Relaxed surfaces of Ta2Hf2HgZr3O16 (P1)

Miller indices refer to the conventional cell with roughly a = 10.1 Å, b = 5.3 Å, c = 5.1 Å, alpha = 90.2°, beta = 90.7°, gamma = 89.9°. A slab's termination, or an adsorbate's site, needn't be the most stable one. Unless it was free, the lattice is the bulk crystal's, which may come from another functional.

A (21-1) slab (8 Hf, 4 Hg, 64 O, 8 Ta and 12 Zr atoms), relaxed in r2SCAN with the first 38 atoms held:
96
Lattice="7.3032 0 0 -0.2757 12.3825 0 0 0 26.5206" pbc="T T F"
O 2.232 10.891 11.114
O 5.895 8.809 11.391
Hf 4.169 10.032 11.544
Ta 0.739 3.909 11.566
Zr 6.073 6.795 11.633
Zr 2.585 0.632 11.693
Zr 0.267 10.192 11.687
Hg 4.145 3.905 11.826
Ta 2.187 6.906 11.846
Hf 5.936 0.779 11.885
O 4.191 1.827 12.245
O 4.095 6.174 12.318
O 0.345 12.279 12.29
O 0.459 5.842 12.494
O 6.868 2.699 12.638
O 1.347 8.665 12.607
O 4.025 11.876 12.564
O 2.01 3.836 13.079
O 4.081 9.351 13.441
O 6.693 10.322 13.717
O 5.756 7.349 13.757
O 2.243 1.035 13.873
O 2.465 6.877 13.858
O 5.142 4.472 13.965
O 6.001 0.669 14.085
O 2.086 10.97 14.362
Ta 4.233 6.069 14.536
Hf 0.36 12.193 14.514
Zr 2.264 8.955 14.604
Zr 6.079 2.792 14.664
Zr 3.761 12.352 14.657
Hg 0.336 6.065 14.797
Ta 5.681 9.066 14.816
Hf 2.127 2.94 14.856
O 0.382 3.987 15.216
O 4.114 2.057 15.261
O 0.286 8.335 15.288
O 3.953 8.003 15.465
O 4.477 5.253 7.585
O 5.191 0.08 7.844
O 3.108 2.606 7.807
O 5.879 2.978 7.751
O 7.041 6.256 7.884
O 5.957 8.959 8.047
O 2.168 9.217 7.96
Hg 0.817 1.817 8.301
O 0.509 12.071 8.272
O 2.44 6.754 8.425
O 0.794 3.944 8.526
Ta 4.639 1.782 8.586
Zr 2.79 4.629 8.629
Ta 6.036 4.807 8.588
Hf 0.619 7.907 8.596
Zr 5.974 10.922 8.72
Zr 4.023 8.028 8.787
Hf 2.112 10.979 9.006
O 4.081 10.145 9.337
O 4.355 3.762 9.636
O 0.422 9.943 9.629
O 3.236 0.485 9.696
O 5.159 6.648 9.732
O 5.885 1.558 10.095
O 0.633 7.353 10.493
O 6.56 4.748 10.593
O 2.171 5.196 10.713
O 3.214 8.205 10.772
O 5.798 11.282 10.828
O 1.574 2.351 10.896
O 0.493 1.648 15.554
O 3.047 4.832 15.604
O 4.867 10.847 15.575
O 5.458 5.883 16.069
O 0.179 11.568 16.386
O 3.217 0.11 16.624
O 1.882 9.593 16.679
O 5.823 3.092 16.782
O 1.409 6.551 16.95
O 5.988 9.084 16.885
O 2.248 2.82 16.997
Hf 4.184 1.99 17.36
Zr 0.355 2.098 17.611
Zr 2.343 4.883 17.626
Ta 0.394 8.039 17.599
Zr 5.619 11.05 17.589
Ta 1.68 11.223 17.737
O 5.785 0.767 17.889
Hf 5.646 5.12 17.852
O 0.396 4.087 18.309
O 3.824 6.162 18.302
Hg 3.694 8.314 18.251
O 4.088 3.729 18.447
O 3.678 10.598 18.368
O 1.485 0.672 18.464
O 6.504 6.829 18.455
O 0.052 10.632 18.631
O 1.455 8.378 19.002

A (110) slab (6 Hf, 3 Hg, 48 O, 6 Ta and 9 Zr atoms), relaxed in r2SCAN with the first 24 atoms held:
72
Lattice="5.0696 0 0 -0.0173 11.2928 0 0 0 28.319" pbc="T T F"
O 1.978 9.067 12.222
Ta 3.765 10.223 12.193
O 0.954 2.681 12.433
Zr 1.293 4.698 12.476
O -0.004 6.44 12.839
O 2.502 6.533 12.894
O 2.482 0.23 13.028
O 5.062 0.356 13.047
O 3.233 4.301 13.102
Hg 3.842 2.296 13.423
Hf 1.217 7.979 13.743
O 4.353 9.136 13.703
O 0.61 4.512 14.533
Hf 3.779 5.738 14.484
Zr 1.219 0.276 14.851
O 1.796 9.623 14.95
O 2.482 1.93 15.263
O 2.471 7.24 15.284
O 5.009 7.309 15.438
O 0.035 2.027 15.522
O 3.039 4.419 15.783
Zr 3.713 9.012 15.821
O 4.346 10.997 15.788
Ta 1.307 3.528 16.126
O 0.742 0.956 6.523
Hg 4.917 10.506 6.688
O 4.048 8.71 6.805
O 1.91 6.557 7.371
Zr 1.34 2.237 7.889
Ta 3.01 7.819 8.07
O 0.012 3.913 8.189
O 2.45 4.036 8.234
O 3.122 1.666 8.44
O 1.842 9.301 8.403
Hf 1.162 5.389 8.956
O 4.438 6.814 9.032
Hf 3.738 3.205 9.583
O 0.599 1.939 9.804
O 2.074 7.301 9.978
Zr 1.195 9.254 10.302
O 2.481 4.848 10.6
O 2.504 10.812 10.64
O 5.058 4.885 10.735
O 0.007 10.881 10.825
O 3.049 2.022 11.117
Zr 3.767 6.492 11.068
O 4.392 8.555 11.123
Ta 1.381 1.095 11.379
Ta 3.678 1.351 16.797
O 2.063 0.124 16.951
O 0.889 5.11 17.134
Zr 1.249 7.116 17.129
O 5.038 8.838 17.535
O 2.499 8.814 17.581
O 2.292 2.589 17.686
O 4.803 2.891 17.787
O 3.071 6.554 18.106
Hg 3.742 4.659 18.201
O 4.557 0.4 18.368
Hf 1.258 10.269 18.49
O 0.556 7.005 19.261
Hf 3.801 8.168 19.296
Zr 0.938 2.452 19.451
O 1.976 0.745 19.67
O 2.56 9.664 19.915
O 5.028 9.773 20.066
O 1.634 4.166 20.16
Zr 3.816 0.068 20.25
Ta 1.536 6.05 20.635
O 4.635 1.812 20.735
O 3.147 7.002 20.778
O 0.684 6.199 22.123

A (-211) slab (8 Hf, 4 Hg, 64 O, 8 Ta and 12 Zr atoms), relaxed in r2SCAN with the first 38 atoms held:
96
Lattice="7.3532 0 0 0.3784 12.4123 0 0 0 26.3972" pbc="T T F"
O 4.65 0.437 10.999
O 1.201 6.537 11.14
O 4.817 4.396 11.49
Zr 6.572 5.749 11.495
Hf 1.064 8.669 11.615
Ta 4.623 2.461 11.662
Hf 3.115 5.855 11.716
Hg 3.031 11.88 11.663
Zr 1.193 2.622 11.822
O 6.721 10.158 11.77
Ta 6.927 12.146 11.761
Zr 4.996 8.835 11.852
O 6.492 1.841 12.111
O 2.982 7.912 12.211
O 6.708 7.635 12.544
O 3.026 1.692 12.655
O 1.978 4.487 12.67
O 3.916 10.33 12.808
O 1.013 11.876 13.01
O 6.771 4.95 13.409
O 5.801 12.16 13.387
O 4.031 6.127 13.61
O 4.753 2.885 13.712
O 1.341 9.069 13.773
O 1.13 2.592 13.943
O 5.034 8.692 14.084
O 1.297 6.552 14.434
Zr 3.052 7.904 14.439
Hg 6.486 1.623 14.606
Ta 1.103 4.617 14.605
Hf 4.897 10.825 14.559
Ta 3.028 1.889 14.704
Hf 6.948 8.011 14.66
O 3.201 12.314 14.713
Zr 5.027 4.778 14.766
Zr 1.475 10.99 14.796
O 2.972 3.996 15.054
O 6.816 10.068 15.154
O 5.676 7.82 7.573
O 6.401 0.575 7.652
O 3.645 1.893 7.791
Hg 6.861 9.523 7.816
O 1.232 10.774 7.939
O 4.568 10.858 7.924
O 4.799 4.595 8.043
O 1.241 4.719 8.029
O 2.685 8.136 8.349
O 0.87 2.206 8.587
Zr 2.947 3.529 8.569
Zr 4.643 0.403 8.712
Hf 4.836 6.555 8.735
Ta 0.552 0.229 8.805
Hf 6.771 3.687 8.819
Ta 3.079 10.051 8.834
Zr 1.278 6.68 8.987
O 2.89 12.159 9.092
O 6.64 5.767 9.316
O 3.02 5.703 9.609
O 5.428 2.459 9.74
O 7.587 8.224 9.787
O 6.839 11.804 9.794
O 4.427 9.441 10.064
O 2.885 2.896 10.518
O 1.999 10.06 10.529
O 0.148 3.959 10.709
O 0.835 0.712 10.814
O 4.935 6.891 10.848
O 3.121 9.765 15.535
O 6.896 3.827 15.609
O 5.782 6.618 15.604
O 0.068 0.11 15.757
O 4.543 1.568 15.973
O 2.029 1.791 16.403
O 3.256 7.129 16.362
O 1.168 5.228 16.532
O 0.387 8.255 16.636
O 5.004 11.1 16.686
O 5.152 4.712 17.1
O 1.374 10.804 17.064
Zr 6.759 10.113 17.245
Hf 0.872 0.618 17.497
Ta 7.082 4.331 17.547
Ta 4.968 6.756 17.526
Hf 3.231 10.086 17.57
Zr 4.563 0.698 17.78
O 5.16 8.755 17.798
Zr 1.681 6.889 17.859
O 7.273 2.492 18.003
O 6.722 6.3 18.272
O 3.141 12.092 18.254
O 6.741 12.115 18.268
O 2.257 8.701 18.568
O 3.607 6.33 18.7
O 4.174 2.2 18.927
Hg 2.774 3.607 18.88
O 1.201 4.876 18.917

A (2-11) slab (8 Hf, 4 Hg, 64 O, 8 Ta and 12 Zr atoms), relaxed in r2SCAN with the first 38 atoms held:
96
Lattice="7.3032 0 0 0.3548 12.4578 0 0 0 26.3994" pbc="T T F"
O 4.784 6.964 11.079
O 0.917 0.735 11.17
Zr 2.894 1.574 11.557
O 4.712 2.802 11.585
Zr 6.749 7.754 11.601
Ta 6.311 1.405 11.726
Hf 4.8 4.817 11.665
Ta 1.409 11.045 11.736
Hf 2.797 7.615 11.8
Hg 4.815 10.795 11.811
Zr 0.898 4.728 11.86
O 2.68 9.579 12.121
O 6.944 11.934 12.302
O 2.862 5.484 12.355
O 7.323 2.831 12.594
O 6.407 5.796 12.641
O 2.933 12.173 12.723
O 1.052 7.586 12.907
O 5.813 8.925 12.994
O 2.716 2.409 13.406
O 5.471 1.207 13.633
O 4.656 4.396 13.73
O 3.728 7.474 13.857
O 1.129 10.739 13.86
O 0.975 4.779 14.032
O 4.765 11.008 14.123
O 0.903 0.617 14.538
Zr 6.743 11.847 14.509
Hf 0.991 2.632 14.618
Zr 2.94 5.569 14.554
Ta 4.903 8.86 14.689
Ta 2.857 11.678 14.679
Zr 4.392 2.543 14.813
Hf 6.291 5.43 14.753
Hg 1.006 8.61 14.763
O 6.174 7.394 15.074
O 6.356 3.299 15.308
O 3.135 9.75 15.255
O 5.307 2.184 7.629
O 3.059 6.718 7.634
O 5.804 5.38 7.802
O 4.997 8.895 7.763
O 1.037 2.599 8.02
O 4.021 11.885 8.015
O 1.26 9.184 8.07
O 1.19 4.984 8.543
O 6.683 11.808 8.546
Zr 6.574 3.697 8.561
Zr 3.357 9.98 8.607
Hg 1.064 0.494 8.684
Zr 4.745 6.81 8.68
Hf 1.473 7.185 8.733
Ta 4.892 0.742 8.757
Hf 6.629 9.715 8.813
Ta 2.493 3.658 8.977
O 3.236 1.861 9.266
O 6.699 7.674 9.335
O 3.904 4.808 9.574
O 2.96 8.14 9.745
O 6.34 1.872 9.823
O 4.928 10.002 9.903
O 2.251 11.16 9.965
O 6.567 4.505 10.453
O 1.91 3.351 10.728
O 1.22 6.581 10.726
O 4.574 0.435 10.799
O 7.501 9.686 10.861
O 3.538 0.628 15.517
O 2.551 3.604 15.624
O 6.449 10.029 15.647
O 4.49 5.501 15.838
O 1.892 6.705 15.883
O 6.154 0.186 16.323
O 0.841 2.105 16.619
O 2.055 11.498 16.581
O 7.145 5.346 16.82
O 4.738 8.637 16.78
O 1.032 8.882 16.945
O 4.414 2.556 16.993
Zr 3.038 9.627 17.354
Ta 6.529 9.486 17.547
Hf 4.421 0.498 17.572
Ta 1.086 6.681 17.569
Hf 2.269 3.134 17.705
Zr 6.284 3.503 17.698
Zr 0.452 0.407 17.77
O 4.601 10.896 17.94
O 2.078 5.231 18.229
O 2.56 1.119 18.326
Hg 4.303 6.381 18.443
O 2.742 7.835 18.392
O 6.833 7.784 18.418
O 7.37 10.913 18.406
O 6.021 1.19 18.58
O 0.621 3.142 18.797
O 5.255 4.628 18.838
